Relaxed crystal structures

Cr(SO4)F (C2/c), relaxed in HSE06:
{"group": "C2/c", "cell": {"a": 7.205, "b": 7.197, "c": 7.256, "beta": 119.62}, "sites": [["Cr", "4c", 0.25, 0.25, 0], ["S", "4e", 0, 0.125, 0.25], ["O", "8f", 0.092, 0.2484, 0.1559], ["O", "8f", 0.1684, 0.0098, 0.4156], ["F", "4e", 0, 0.6686, 0.25]]}

HfOS (P213), relaxed in HSE06:
{"group": "P2_13", "cell": {"a": 5.677}, "sites": [["Hf", "4a", 0.0701, 0.0701, 0.0701], ["S", "4a", 0.3314, 0.3314, 0.3314], ["O", "4a", 0.6546, 0.6546, 0.6546]]}

ZrOS (P213), relaxed in HSE06:
{"group": "P2_13", "cell": {"a": 5.701}, "sites": [["Zr", "4a", 0.0716, 0.0716, 0.0716], ["S", "4a", 0.3323, 0.3323, 0.3323], ["O", "4a", 0.6546, 0.6546, 0.6546]]}

ThOS (P4/nmm), relaxed in HSE06:
{"group": "P4/nmm", "origin": 2, "cell": {"a": 3.956, "c": 6.751}, "sites": [["Th", "2c", 0.25, 0.25, 0.1994], ["S", "2c", 0.25, 0.25, 0.6382], ["O", "2a", 0.75, 0.25, 0]]}

ZrOS (P4/nmm), relaxed in HSE06:
{"group": "P4/nmm", "origin": 2, "cell": {"a": 3.58, "c": 6.351}, "sites": [["Zr", "2c", 0.25, 0.25, 0.1957], ["S", "2c", 0.25, 0.25, 0.6277], ["O", "2a", 0.75, 0.25, 0]]}

Zr3TiO4S4 (P4mm), relaxed in HSE06:
{"group": "P4mm", "cell": {"a": 5.003, "c": 6.281}, "sites": [["Ti", "1a", 0, 0, 0.19], ["Zr", "1b", 0.5, 0.5, 0.2085], ["Zr", "2c", 0.5, 0, 0.8111], ["O", "4d", 0.245, 0.245, 0.0109], ["S", "1a", 0, 0, 0.6224], ["S", "1b", 0.5, 0.5, 0.6395], ["S", "2c", 0.5, 0, 0.3778]]}

HfZrO2S2 (P4mm), relaxed in HSE06:
{"group": "P4mm", "cell": {"a": 3.57, "c": 6.349}, "sites": [["Hf", "1a", 0, 0, 0.194], ["Zr", "1b", 0.5, 0.5, 0.8022], ["O", "2c", 0.5, 0, 0.0004], ["S", "1a", 0, 0, 0.6265], ["S", "1b", 0.5, 0.5, 0.3708]]}

HfOS (P4/nmm), relaxed in HSE06:
{"group": "P4/nmm", "origin": 2, "cell": {"a": 3.561, "c": 6.346}, "sites": [["Hf", "2c", 0.25, 0.25, 0.1961], ["S", "2c", 0.25, 0.25, 0.6283], ["O", "2a", 0.75, 0.25, 0]]}

Bi2O2S (Pnnm), relaxed in HSE06:
{"group": "Pnnm", "cell": {"a": 3.913, "b": 11.918, "c": 3.834}, "sites": [["Bi", "4g", 0.1154, 0.3555, 0], ["O", "4g", 0.5777, 0.2514, 0], ["S", "2a", 0, 0, 0]]}

Bi4O4TeS (P2/m), relaxed in HSE06:
{"group": "P2/m", "cell": {"a": 3.959, "b": 3.898, "c": 12.381, "beta": 93.57}, "sites": [["Bi", "2n", 0.3917, 0.5, 0.1394], ["Bi", "2m", 0.9615, 0, 0.34], ["O", "2m", 0.4467, 0, 0.2413], ["O", "2n", 0.9543, 0.5, 0.2389], ["S", "1a", 0, 0, 0], ["Te", "1h", 0.5, 0.5, 0.5]]}

ZrOS (R-3m), relaxed in HSE06:
{"group": "R-3m", "cell": {"a": 3.615, "c": 29.232}, "sites": [["Zr", "6c", 0, 0, 0.3827], ["O", "6c", 0, 0, 0.3086], ["S", "6c", 0, 0, 0.1003]]}

ZrOS (Pnma), relaxed in HSE06:
{"group": "Pnma", "cell": {"a": 6.222, "b": 3.49, "c": 8.09}, "sites": [["Zr", "4c", 0.1973, 0.25, 0.0907], ["O", "4c", 0.868, 0.25, 0.0369], ["S", "4c", 0.4697, 0.25, 0.8299]]}
